Relaxed structures: Fm-3m K2Te(111) on P63/mmc WSe2(0001)

1 cell of K2Te(111) on 3 of WSe2(0001), with [1-10] along [1-100]; the film is strained by −0.6% and −0.6% in the plane and +0.6% along its normal. The learned potential PET-MAD placed the film on the substrate, for up to three pairs of terminations. DFT then relaxed up to 6 Å on each side of the interface, with the rest of the substrate held and the rest of the film rigid, and the same atoms of each slab alone.

The interface (8 K, 24 Se, 4 Te and 12 W atoms), relaxed in r2SCAN+rVV10:
48
Lattice="0 5.7146 0 -4.949 -2.8573 0 0 0 56" pbc="T T F"
Se -4.942 0.946 6.754
Se -1.643 0.946 6.754
Se -3.293 3.803 6.754
W -4.945 -0.959 8.418
W -3.296 1.898 8.418
W -1.646 4.755 8.418
Se -4.945 0.945 10.078
Se -1.646 0.945 10.078
Se -3.295 3.802 10.078
Se -1.65 -0.952 13.394
Se -3.299 1.905 13.394
Se 0 1.905 13.394
W -3.299 -1.905 15.06
W -1.65 0.952 15.06
W 0 3.81 15.06
Se -1.65 -0.952 16.727
Se -3.299 1.905 16.727
Se 0 1.905 16.727
Se -3.299 -1.905 19.936
Se -1.65 0.952 19.936
Se 0 3.81 19.936
W -1.65 -0.952 21.602
W -3.299 1.905 21.602
W 0 1.905 21.602
Se -3.299 -1.905 23.268
Se -1.65 0.952 23.268
Se 0 3.81 23.268
Se -1.657 -0.933 26.548
Se -3.306 1.924 26.547
Se -0.008 1.925 26.548
W -3.308 -1.886 28.214
W -1.657 0.971 28.214
W -0.006 3.83 28.214
Se -1.661 -0.935 29.882
Se -3.304 1.922 29.884
Se -0.007 1.929 29.882
K -0.034 0.048 32.82
Te -3.333 0.049 33.896
K -1.684 2.907 35.102
K -3.327 0.052 37.434
Te -1.679 2.91 38.617
K -0.029 0.052 39.802
K -1.678 2.909 42.158
Te -0.029 0.052 43.341
K -3.328 0.052 44.526
K -0.018 0.061 46.866
Te -3.327 0.053 48.083
K -1.678 2.911 49.211

The strained slab of Fm-3m K2Te(111) alone (8 K and 4 Te atoms), relaxed in r2SCAN+rVV10:
12
Lattice="0 5.7146 0 -4.949 -2.8573 0 0 0 30.24" pbc="T T F"
K -0.016 0.049 6.907
Te -3.314 0.048 8.015
K -1.661 2.899 9.234
K -3.319 0.056 11.557
Te -1.67 2.914 12.74
K -0.021 0.056 13.925
K -1.669 2.913 16.281
Te -0.021 0.056 17.464
K -3.32 0.056 18.649
K -0.01 0.065 20.989
Te -3.319 0.057 22.206
K -1.67 2.915 23.334
